Relaxed structures from a DFT study of these cases:
- an O vacancy with 2 N in place of 2 O beside it near the interface of amorphous Al2O3 on amorphous InGaZnO4
- an O vacancy near the interface of amorphous Al2O3 on amorphous InGaZnO4

They can include metastable forms and reference structures, such as a clean host or a free molecule. Learned potentials proposed many of the starting structures, and made any amorphous part.

A periodic cell (Al52Ga20In20N2O155Zn20, charge +2, net moment 2 μB), relaxed in r2SCAN:
269
Lattice="11 0 0 0 11 0 0 0 25.6374" pbc="T T T"
Ga 8.219 3.724 0.159
O 7.555 9.475 0.206
O 0.259 9.913 0.223
In 2.561 3.935 0.547
Zn 3.522 0.517 0.741
O 5.699 7.199 0.713
Zn 6.842 0.173 0.752
In 9.396 9.097 1.02
O 8.99 5.186 1.134
Ga 5.646 5.304 1.147
O 1.387 7.746 1.137
O 5.818 3.239 1.187
In 0.012 6.136 1.171
In 3.576 7.555 1.153
O 3.801 5.413 1.333
O 9.121 2.964 1.647
O 0.27 0.935 1.735
Zn 0.091 2.848 1.749
O 3.084 2.153 1.751
O 3.294 9.86 1.773
Zn 1.416 9.657 1.853
O 0.976 4.485 2.136
O 5.755 0.284 2.387
O 8.744 10.604 2.426
O 9.601 7.483 2.46
Ga 5.674 2.118 2.581
O 6.351 5.563 2.936
Zn 8.379 5.825 2.98
Ga 10.322 0.238 3.151
O 4.266 7.709 3.187
O 0.357 9.679 3.498
Ga 2.842 1.996 3.58
Zn 8.787 2.859 3.592
O 1.04 6.657 3.618
In 4.098 9.862 3.741
O 7.086 2.051 3.813
Ga 10.701 7.889 3.89
O 4.58 2.7 3.959
Ga 1.305 4.804 3.984
O 1.384 2.905 4.149
In 7.346 10.871 4.101
O 9.329 4.569 4.178
Zn 4.977 4.685 4.179
Zn 2.827 7.064 4.3
In 6.07 7.359 4.344
O 2.84 0.408 4.544
O 9.961 1.463 4.462
O 5.955 9.425 4.548
O 3.142 5.144 4.696
O 8.021 6.954 4.992
O 2.883 8.726 5.295
Zn 1.262 9.737 5.34
O 8.843 9.969 5.352
Ga 5.897 2.359 5.529
O 6.313 4.184 5.58
Zn 0.239 2.878 5.718
O 10.852 8.149 5.693
O 0.685 4.899 5.816
In 8.439 5.055 5.953
O 7.018 0.946 6.076
O 5.165 6.691 6.148
In 9.505 0.579 6.431
O 4.348 2.162 6.549
Zn 2.752 1.031 6.587
In 8.864 8.273 6.621
O 0.696 10.945 6.722
In 2.628 4.645 6.761
Zn 0.397 6.605 6.765
O 9.886 2.532 7.114
O 1.709 2.723 7.135
In 3.923 8.052 7.053
Zn 5.839 5.201 7.333
O 4.483 10.06 7.317
O 9.538 6.335 7.374
O 2.237 6.724 7.527
O 7.694 4.404 7.782
O 7.225 8.822 7.8
In 6.474 10.818 7.786
O 4.148 4.382 8.139
O 8.56 0.378 8.376
Ga 4.372 2.499 8.418
Ga 0.62 10.093 8.366
In 8.148 2.526 8.546
O 10.207 8.905 8.486
O 6.132 1.89 8.598
In 0.4 2.732 8.784
O 3.264 1.036 8.904
Zn 8.874 5.404 9.018
Ga 3.966 10.119 9.115
O 6.014 5.914 9.189
N 2.116 9.471 9.335
Zn 2.018 7.46 9.431
O 4.508 8.179 9.403
O 0.183 0.682 9.461
In 6.59 7.902 9.503
O 9.658 3.675 9.676
O 5.62 10.553 9.944
O 1.722 3.714 10.03
Ga 4.59 5.115 10.031
Ga 10.002 7.893 10.037
O 8.396 6.937 10.2
Zn 1.988 0.212 10.303
O 0.356 6.709 10.264
In 9.354 0.146 10.42
O 4.568 3.243 10.396
Zn 5.975 1.504 10.555
O 7.949 1.702 10.643
O 3.082 6.215 10.58
Ga 2.945 2.941 11.246
Ga 4.319 7.532 11.299
O 9.705 9.283 11.255
In 1.158 5.182 11.515
In 9.173 2.97 11.73
O 2.247 1.334 11.758
O 5.343 5.948 11.823
O 6.008 8.446 11.911
Zn 7.454 6.306 11.953
N 3.434 9.102 11.974
Zn 5.138 10.282 12.047
O 5.21 1.185 12.287
O 0.063 3.439 12.343
O 10.075 0.913 12.366
O 8.183 4.629 12.447
O 2.803 4.18 12.594
Ga 0.813 1.343 12.894
Ga 9.721 8.901 13.061
Zn 4.466 4.827 13.227
Ga 2.083 9.281 13.223
O 8.275 7.719 13.261
O 0.51 8.257 13.325
O 0.383 5.599 13.48
Ga 6.015 1.954 13.69
Ga 6.647 8.464 13.735
O 7.891 2.176 13.767
O 5.922 3.788 13.932
O 1.429 10.829 13.902
Al 0.022 3.979 14.124
Al 7.752 4.082 14.07
O 6.335 10.218 14.066
O 0.563 2.256 14.44
Al 0.572 6.938 14.525
O 9.525 9.962 14.546
In 9.392 1.071 14.82
O 9.387 3.862 14.924
O 3.043 9.114 14.895
O 7.429 5.619 15.016
O 4.141 5.767 15.16
O 5.686 7.658 15.234
O 5.395 1.454 15.398
O 2.025 6.759 15.443
Al 3.687 7.55 15.493
O 10.216 7.239 15.579
Al 1.96 10.43 15.623
O 3.084 3.377 15.731
Al 6.239 10.919 15.674
Al 5.81 5.741 15.789
O 0.758 4.292 15.854
Al 2.476 5.04 15.943
Al 8.651 6.49 16.004
Al 9.833 8.987 16.026
Al 1.374 2.523 16.069
O 7.878 0.303 16.258
O 2.226 1.008 16.279
O 8.2 8.244 16.344
O 0.471 9.668 16.341
Al 4.599 2.758 16.371
O 10.46 1.904 16.611
Al 9.643 3.541 16.738
O 5.689 4.156 16.723
O 5.514 9.75 16.787
Al 6.544 8.248 16.947
O 8.863 5.173 17.205
O 7.972 2.837 17.3
O 3.89 7.688 17.308
O 6.584 6.422 17.374
Al 7.189 4.387 17.644
O 2.733 10.151 17.593
O 2.463 5.267 17.732
Al 7.877 1.157 17.811
O 4.28 1.968 17.905
Al 4.2 9.338 17.89
O 1.53 2.636 18.012
Al 2.619 1.084 18.118
Al 0.968 9.611 18.061
Al 2.688 6.874 18.376
O 10.3 3.564 18.494
O 1.358 7.979 18.549
Al 10.862 1.815 18.614
Al 1.148 4.343 18.631
O 10.179 9.134 18.557
O 6.451 0.531 18.655
O 6.732 8.531 18.725
O 0.895 0.24 18.795
O 9.297 0.846 18.807
O 0.109 5.789 18.871
Al 9.441 5.089 19.218
Al 7.18 6.812 19.172
O 7.419 4.793 19.347
O 8.923 6.869 19.337
Al 10.675 7.476 19.279
Al 5.093 1.538 19.459
O 4.532 9.36 19.658
Al 9.456 10.32 19.673
Al 6.368 9.991 19.826
O 3.337 0.893 19.852
O 3.438 6.739 19.959
O 1.878 4.267 20.326
O 0.453 1.938 20.42
O 5.946 2.837 20.447
O 5.926 6.429 20.383
O 7.978 10.191 20.539
Al 0.964 0.223 20.715
Al 6.124 4.656 20.808
Al 4.821 7.788 20.783
O 5.552 0.386 20.9
O 9.757 4.727 20.937
O 2.061 9.783 20.851
O 0.101 7.494 21.002
Al 3.742 10.51 20.965
Al 2.932 5.489 21.093
O 10.444 10.381 21.084
Al 1.287 3.018 21.468
O 6.173 8.823 21.488
O 4.361 4.598 21.675
Al 6.559 1.704 21.806
Al 0.037 5.798 21.827
Al 1.649 8.19 21.783
O 3.585 8.247 22.033
O 8.228 2.35 22.227
O 1.802 6.291 22.176
Al 7.584 9.634 22.168
O 7.17 4.864 22.31
Al 8.859 4.195 22.385
O 0.99 0.487 22.54
O 2.677 2.466 22.497
O 0.418 3.979 22.635
O 3.857 10.953 22.778
Al 4.115 3.381 22.944
Al 10.605 10.247 22.874
O 9.053 9.077 23
O 7.017 0.146 23.054
O 9.76 5.946 23.088
O 5.585 2.402 23.151
Al 2.452 0.871 23.334
O 0.762 8.865 23.284
O 5.019 6.476 23.635
Al 6.561 5.772 23.714
Al 4.129 7.938 23.665
Al 8.607 1.627 23.823
Al 9.269 7.463 23.772
Al 5.345 10.851 23.759
O 9.964 0.519 24.174
O 9.29 3.535 24.175
O 7.577 7.156 24.227
Al 0.087 3.915 24.337
O 5.362 9.144 24.259
O 4.018 3.455 24.715
O 2.843 8.11 24.82
O 2.133 0.544 25
Al 1.049 8.407 25.021
Al 5.66 2.631 25.053
O 6.657 4.631 25.107
O 7.493 1.967 25.209
O 0.988 5.143 25.197
O 10.259 7.641 25.242
Al 6.533 8.209 25.215
O 5.176 0.806 25.264
O 0.549 2.569 25.377
Al 0.403 0.745 25.502

A periodic cell (Al52Ga20In20N2O155Zn20), relaxed in r2SCAN:
269
Lattice="11 0 0 0 11 0 0 0 25.6374" pbc="T T T"
O 7.56 9.491 0.209
O 0.271 9.916 0.226
Ga 8.282 3.745 0.317
In 2.547 3.933 0.547
Zn 6.975 0.281 0.708
Zn 3.577 0.508 0.742
O 5.656 7.198 0.677
O 8.918 5.35 1.028
In 9.402 9.095 1.026
Ga 5.656 5.306 1.126
In 10.923 6.121 1.129
O 5.865 3.268 1.191
In 3.539 7.525 1.192
O 1.354 7.73 1.154
O 3.804 5.395 1.346
O 9.102 2.677 1.604
O 3.162 2.17 1.717
Zn 0.016 2.86 1.75
O 0.407 0.928 1.766
O 3.306 9.849 1.766
Zn 1.419 9.663 1.868
O 0.942 4.502 2.125
O 5.849 0.325 2.338
O 8.79 10.615 2.406
O 9.605 7.518 2.475
Ga 5.705 2.145 2.578
O 6.335 5.611 2.916
Zn 8.364 5.813 2.88
Ga 10.361 0.265 3.132
O 4.236 7.697 3.23
Ga 2.877 2.034 3.528
Zn 8.828 2.885 3.506
O 0.377 9.688 3.524
O 1.063 6.664 3.695
In 4.068 9.839 3.745
O 7.099 2.12 3.83
Ga 10.71 7.894 3.89
O 4.602 2.741 3.951
Ga 1.288 4.804 3.986
In 7.351 10.9 4.043
O 1.404 2.904 4.092
O 9.315 4.613 4.136
Zn 4.964 4.73 4.128
O 9.986 1.481 4.447
Zn 2.838 7.059 4.426
In 6.062 7.395 4.394
O 2.931 0.459 4.499
O 5.937 9.476 4.532
O 3.14 5.128 4.712
O 7.993 6.991 5.033
O 2.846 8.78 5.335
O 8.8 9.967 5.313
Zn 1.171 9.694 5.43
Ga 5.983 2.468 5.501
O 6.315 4.308 5.549
Zn 0.322 2.751 5.695
O 10.817 8.123 5.704
O 0.697 4.813 5.841
In 8.431 5.08 5.925
O 7.067 1.011 6.047
O 5.089 6.83 6.189
In 9.45 0.595 6.388
Zn 3.06 0.975 6.448
O 4.48 2.279 6.597
In 8.845 8.296 6.635
Zn 0.378 6.548 6.745
O 0.521 10.942 6.698
In 2.639 4.575 6.774
O 1.816 2.549 7.077
O 9.918 2.549 7.094
In 3.838 8.176 7.145
O 4.31 10.352 7.253
Zn 5.844 5.379 7.353
O 9.527 6.346 7.375
O 2.203 6.698 7.493
O 7.143 8.844 7.717
In 6.484 10.865 7.704
O 7.646 4.444 7.77
O 4.193 4.492 8.127
O 8.558 0.395 8.347
Ga 0.571 10.214 8.392
Ga 4.539 2.636 8.467
In 8.196 2.557 8.521
O 10.163 8.964 8.538
O 6.233 1.903 8.624
In 0.428 2.641 8.729
Zn 8.805 5.457 9.012
N 2.112 9.498 9.143
Ga 3.955 10.329 9.101
O 6.024 6.094 9.237
O 4.424 8.302 9.323
O 3.54 1.257 9.362
Zn 1.971 7.486 9.359
O 0.138 0.691 9.518
O 9.639 3.694 9.634
In 6.537 8.15 9.561
O 5.781 10.463 9.757
O 1.773 3.655 9.883
Ga 10.018 7.896 10.046
Ga 4.62 5.221 10.058
O 8.371 7.025 10.186
O 0.378 6.722 10.304
In 9.342 0.113 10.386
O 4.71 3.377 10.369
Zn 6.029 1.335 10.537
O 3.072 6.293 10.562
O 7.989 1.64 10.699
Zn 2.114 10.484 10.819
Ga 3.02 2.631 10.927
Ga 4.215 7.698 11.284
O 9.81 9.311 11.3
In 1.311 5.102 11.437
O 2.095 1.17 11.663
In 9.169 3.017 11.674
Zn 7.352 6.296 11.835
O 5.944 8.547 11.85
O 5.27 6.067 11.864
N 3.287 9.235 11.971
O 5.171 1.208 12.264
O 10.962 3.67 12.273
O 2.877 3.911 12.336
O 8.057 4.617 12.37
Zn 4.897 10.313 12.432
O 10.061 1.03 12.604
Ga 0.877 1.28 12.988
Zn 4.398 4.73 13.038
Ga 9.704 8.826 13.072
O 8.214 7.7 13.202
Ga 2.074 9.216 13.335
O 0.49 8.201 13.412
O 0.864 5.544 13.611
Ga 5.913 2.045 13.68
Ga 6.583 8.423 13.667
O 7.77 2.222 13.805
O 5.846 3.877 13.965
Al 0.103 4.013 14.047
Al 7.748 4.095 14.024
O 1.394 10.779 14.015
O 6.208 10.175 14.066
O 0.939 2.478 14.32
O 9.475 9.909 14.528
Al 0.619 6.902 14.621
In 9.284 1.037 14.724
O 9.446 3.897 14.792
O 7.428 5.589 15.006
O 3.027 9.081 14.995
O 4.056 5.762 15.201
O 5.667 7.62 15.212
O 5.309 1.453 15.374
O 10.161 7.187 15.537
Al 3.668 7.517 15.571
Al 5.769 5.653 15.704
O 1.968 6.809 15.705
Al 1.94 10.389 15.718
Al 6.165 10.92 15.662
O 3.048 3.398 15.812
O 0.656 4.27 16.042
Al 2.426 5.047 16.019
Al 8.595 6.476 16.033
Al 9.811 8.947 15.982
Al 1.381 2.504 16.059
O 7.815 0.284 16.204
O 2.235 0.986 16.314
O 10.482 1.875 16.406
Al 4.562 2.749 16.401
O 8.185 8.242 16.354
O 0.423 9.622 16.394
Al 9.778 3.573 16.626
O 5.688 4.118 16.721
O 5.477 9.735 16.779
Al 6.508 8.217 16.915
O 8.022 2.809 17.206
O 8.895 5.137 17.173
O 6.622 6.387 17.32
O 3.934 7.658 17.373
Al 7.229 4.338 17.585
O 2.7 10.105 17.619
Al 7.883 1.145 17.754
O 2.49 5.223 17.812
O 4.274 1.938 17.929
Al 4.19 9.32 17.913
O 1.505 2.583 18.041
Al 2.606 1.061 18.148
Al 0.931 9.565 18.114
Al 2.691 6.852 18.401
O 10.286 3.507 18.468
O 6.468 0.519 18.633
Al 1.131 4.311 18.625
O 1.347 7.936 18.584
O 10.179 9.099 18.642
Al 10.867 1.796 18.664
O 6.708 8.499 18.699
O 0.88 0.212 18.824
O 9.309 0.816 18.752
O 0.087 5.746 18.879
Al 7.166 6.774 19.13
Al 9.423 5.035 19.206
O 7.425 4.739 19.302
O 8.906 6.823 19.324
Al 10.655 7.431 19.305
Al 5.109 1.507 19.471
O 4.526 9.338 19.669
Al 9.455 10.32 19.693
Al 6.366 9.958 19.814
O 3.322 0.866 19.872
O 3.429 6.73 19.991
O 1.858 4.245 20.335
O 5.918 6.383 20.34
O 0.439 1.92 20.448
O 5.971 2.796 20.455
O 7.968 10.182 20.534
Al 0.967 0.204 20.74
Al 6.129 4.617 20.791
Al 4.827 7.748 20.799
O 5.547 0.35 20.878
O 9.75 4.696 20.935
O 2.046 9.755 20.852
O 0.086 7.465 21.024
Al 3.74 10.474 20.98
Al 2.924 5.46 21.096
O 10.425 10.406 21.115
Al 1.285 3.004 21.486
O 6.193 8.77 21.463
O 4.357 4.563 21.646
Al 6.576 1.659 21.839
Al 0.031 5.774 21.834
Al 1.644 8.172 21.797
O 3.59 8.258 22.044
O 1.803 6.276 22.182
Al 7.57 9.617 22.166
O 8.245 2.341 22.258
O 7.167 4.862 22.294
Al 8.852 4.203 22.4
O 2.678 2.466 22.511
O 1.009 0.48 22.552
O 0.418 3.978 22.641
O 3.86 10.948 22.777
Al 4.123 3.379 22.949
Al 10.602 10.255 22.904
O 6.955 0.104 23.015
O 9.048 9.08 23.004
O 5.592 2.412 23.14
O 9.734 5.939 23.077
Al 2.468 0.869 23.349
O 0.769 8.868 23.288
O 5.005 6.448 23.57
Al 6.554 5.759 23.714
Al 4.122 7.914 23.68
Al 9.246 7.458 23.773
Al 5.334 10.84 23.782
Al 8.706 1.74 23.883
O 9.996 0.544 24.197
O 9.317 3.536 24.202
O 7.547 7.17 24.209
Al 0.105 3.914 24.349
O 5.344 9.129 24.266
O 4.03 3.477 24.714
O 2.832 8.072 24.832
O 2.166 0.531 25.011
Al 5.706 2.677 25.04
Al 1.042 8.398 25.033
O 6.657 4.597 25.078
O 7.497 1.965 25.184
O 0.991 5.161 25.18
O 10.261 7.664 25.214
Al 6.532 8.227 25.231
O 5.187 0.832 25.251
O 0.606 2.576 25.379
Al 0.452 0.749 25.541

A periodic cell (Al52Ga20In20N2O155Zn20, charge +4, net moment 2 μB), relaxed in r2SCAN:
269
Lattice="11 0 0 0 11 0 0 0 25.6374" pbc="T T T"
Ga 8.242 3.697 0.054
O 7.569 9.438 0.243
O 0.255 9.854 0.23
In 2.599 3.895 0.557
Zn 6.701 0.065 0.694
Zn 3.541 0.454 0.679
O 5.695 7.164 0.671
O 8.997 5.166 1.095
Ga 5.683 5.278 1.096
In 0.018 6.067 1.125
In 3.587 7.51 1.127
O 1.39 7.677 1.144
In 9.405 9.04 1.066
O 5.807 3.192 1.181
O 3.835 5.367 1.382
Zn 0.023 2.797 1.597
O 9.07 2.953 1.582
O 0.283 0.892 1.677
O 3.019 2.089 1.691
O 3.341 9.748 1.671
Zn 1.469 9.615 1.808
O 5.558 0.263 2.237
O 0.913 4.376 2.184
O 9.702 7.412 2.476
Ga 5.757 2.038 2.554
O 8.851 10.393 2.666
O 6.419 5.54 2.887
Zn 8.438 5.787 2.927
Ga 10.438 0.192 3.135
O 4.395 7.709 3.165
Ga 2.871 1.819 3.487
Zn 8.797 2.827 3.51
O 0.512 9.654 3.534
In 4.349 9.879 3.559
O 1.175 6.595 3.673
O 7.129 1.931 3.818
Ga 10.866 7.86 3.836
O 4.601 2.589 3.925
Zn 5.019 4.627 3.939
Ga 1.318 4.747 3.97
O 9.333 4.525 4.176
O 10.007 1.483 4.326
Zn 2.977 7.007 4.295
In 6.127 7.379 4.342
O 2.907 0.229 4.424
O 1.65 2.861 4.363
O 6.202 9.468 4.481
In 7.732 10.911 4.48
O 3.238 5.074 4.561
O 8.055 6.934 4.957
O 3.093 8.65 5.292
Zn 1.519 9.743 5.283
Ga 5.825 2.294 5.464
O 6.195 4.134 5.535
Zn 0.079 2.49 5.619
O 10.934 8.055 5.654
O 0.83 4.715 5.893
In 8.353 5.018 5.886
O 9.177 10.177 5.874
O 6.832 0.925 6.149
In 2.756 3.704 6.151
O 5.321 6.789 6.274
In 8.94 8.204 6.494
O 4.223 2.143 6.552
Zn 0.443 6.435 6.589
Zn 2.884 0.634 6.95
O 1.53 2.212 7.092
In 4.023 8.141 7.066
O 9.856 2.198 7.187
Zn 5.651 5.067 7.224
O 1.322 10.274 7.215
O 9.564 6.309 7.305
In 10.201 0.048 7.483
O 4.422 10.171 7.518
O 7.252 8.806 7.641
O 7.693 4.357 7.705
O 2.062 7.267 7.785
O 3.776 4.394 7.888
In 6.526 10.802 7.851
Ga 4.345 2.589 8.449
In 8.131 2.466 8.475
Ga 1.275 8.822 8.501
O 6.071 1.918 8.625
O 10.432 8.914 8.633
O 8.433 0.247 8.674
In 0.319 2.883 8.688
Zn 8.918 5.41 8.924
Zn 2.45 5.635 8.861
O 3.315 1.07 9.033
O 5.958 5.674 9.085
In 6.637 7.595 9.104
O 4.689 8.277 9.414
Ga 4.114 10.251 9.381
O 10.941 0.901 9.457
O 9.619 3.743 9.62
O 1.673 4.022 9.857
Zn 1.692 0.485 10.053
O 8.364 6.958 10.146
N 2.309 9.614 10.101
Ga 9.974 7.949 10.176
O 5.677 10.661 10.246
O 4.504 3.329 10.332
O 0.345 6.787 10.32
Ga 4.883 5.14 10.429
O 3.277 6.153 10.531
In 9.268 0.251 10.648
Zn 5.962 1.641 10.626
O 7.902 1.877 10.69
Ga 2.84 3.128 11.173
Ga 4.179 7.687 11.166
N 2.592 8.929 11.266
O 9.66 9.352 11.375
O 2.065 1.557 11.582
In 1.058 5.386 11.628
In 9.158 3.145 11.697
O 5.487 6.162 11.87
Zn 7.513 6.435 11.99
O 0.019 3.647 12.315
Zn 5.278 10.573 12.321
O 5.075 1.449 12.351
O 10.007 1.092 12.519
O 2.8 4.376 12.499
O 8.183 4.76 12.468
O 5.037 8.684 12.495
Ga 0.806 1.467 12.898
Ga 1.89 9.311 13.046
O 7.969 7.965 13.135
Ga 9.562 8.979 13.198
Zn 4.375 4.995 13.34
O 0.353 8.307 13.402
O 0.468 5.706 13.638
Ga 5.925 2.168 13.762
O 7.784 2.31 13.796
Ga 6.367 8.555 13.841
O 1.442 10.914 13.761
O 5.884 4.001 13.946
Al 7.75 4.207 14.091
O 6.346 10.374 14.099
Al 0.031 4.079 14.159
O 0.83 2.5 14.352
Al 0.51 7.069 14.685
O 2.956 9.117 14.681
O 9.476 10.034 14.668
In 9.24 1.14 14.827
O 9.39 3.91 14.884
O 7.424 5.737 15.033
O 4.083 5.859 15.156
O 5.599 7.728 15.331
O 5.337 1.58 15.431
Al 3.615 7.632 15.501
Al 1.945 10.489 15.485
O 1.963 6.851 15.599
Al 6.186 0.049 15.724
O 10.128 7.327 15.695
O 3.052 3.485 15.756
Al 5.782 5.804 15.797
O 0.67 4.342 15.99
Al 2.396 5.116 16.014
Al 1.381 2.561 16.06
Al 8.551 6.6 16.146
O 2.245 1.034 16.212
Al 9.795 9.088 16.225
O 7.817 0.389 16.288
O 0.529 9.693 16.255
Al 4.548 2.863 16.425
O 8.115 8.369 16.355
O 10.468 1.938 16.473
Al 9.711 3.613 16.701
O 5.671 4.238 16.741
O 5.466 9.839 16.789
Al 6.488 8.332 16.975
O 8.866 5.198 17.212
O 7.986 2.886 17.276
O 3.868 7.758 17.319
O 6.635 6.486 17.359
Al 7.199 4.415 17.642
O 2.749 10.207 17.58
Al 7.853 1.232 17.835
O 2.481 5.296 17.783
O 4.249 2.026 17.919
Al 4.194 9.394 17.925
O 1.518 2.63 17.99
Al 1.01 9.654 17.972
Al 2.616 1.095 18.09
O 10.114 9.176 18.33
Al 2.672 6.924 18.385
O 10.303 3.565 18.475
O 1.328 8.029 18.514
Al 10.866 1.835 18.627
Al 1.136 4.356 18.616
O 6.427 0.583 18.662
O 6.677 8.574 18.74
O 0.875 0.244 18.76
O 9.298 0.878 18.771
O 0.096 5.803 18.832
Al 9.43 5.11 19.198
Al 7.173 6.855 19.174
Al 10.676 7.492 19.218
O 7.414 4.847 19.338
O 8.923 6.922 19.291
Al 5.065 1.578 19.461
Al 9.452 10.323 19.588
O 4.524 9.408 19.681
O 3.335 0.903 19.839
Al 6.353 10.043 19.843
O 3.426 6.782 19.959
O 1.871 4.273 20.302
O 0.455 1.93 20.405
O 5.937 2.897 20.395
O 5.923 6.471 20.386
O 7.992 10.186 20.495
Al 0.955 0.209 20.683
Al 6.116 4.702 20.798
Al 4.813 7.819 20.791
O 2.058 9.779 20.821
O 5.579 0.445 20.921
O 9.746 4.727 20.905
O 0.117 7.511 20.933
O 10.45 10.325 20.999
Al 3.712 10.522 20.956
Al 2.925 5.498 21.07
Al 1.286 3.023 21.446
O 6.16 8.871 21.493
Al 6.548 1.807 21.739
O 4.349 4.606 21.658
Al 0.033 5.814 21.776
Al 1.653 8.183 21.756
O 3.579 8.261 22.037
O 1.792 6.3 22.148
Al 7.618 9.607 22.124
O 8.222 2.319 22.23
O 7.174 4.854 22.289
Al 8.876 4.188 22.383
O 0.969 0.458 22.505
O 2.664 2.456 22.484
O 0.42 3.992 22.599
O 3.845 10.947 22.744
Al 10.606 10.197 22.814
Al 4.099 3.384 22.928
O 9.068 9.043 22.949
O 9.776 5.991 23.019
O 7.089 0.099 23.091
O 5.578 2.408 23.111
Al 2.43 0.853 23.307
O 0.76 8.836 23.264
O 5.031 6.472 23.604
Al 8.441 1.347 23.739
Al 6.569 5.76 23.693
Al 4.124 7.922 23.66
Al 5.348 10.827 23.685
Al 9.277 7.454 23.757
O 9.925 0.421 24.125
O 9.304 3.68 24.146
O 7.587 7.14 24.216
Al 0.092 3.882 24.296
O 5.361 9.137 24.256
O 4.025 3.445 24.702
O 2.827 8.048 24.805
O 2.118 0.486 24.964
Al 5.669 2.616 25.023
Al 1.04 8.361 25.002
O 7.487 1.948 25.146
O 6.64 4.606 25.087
O 5.168 0.791 25.179
O 1.034 5.051 25.216
O 10.259 7.599 25.24
Al 6.54 8.189 25.194
O 0.488 2.491 25.294
Al 0.38 0.676 25.439
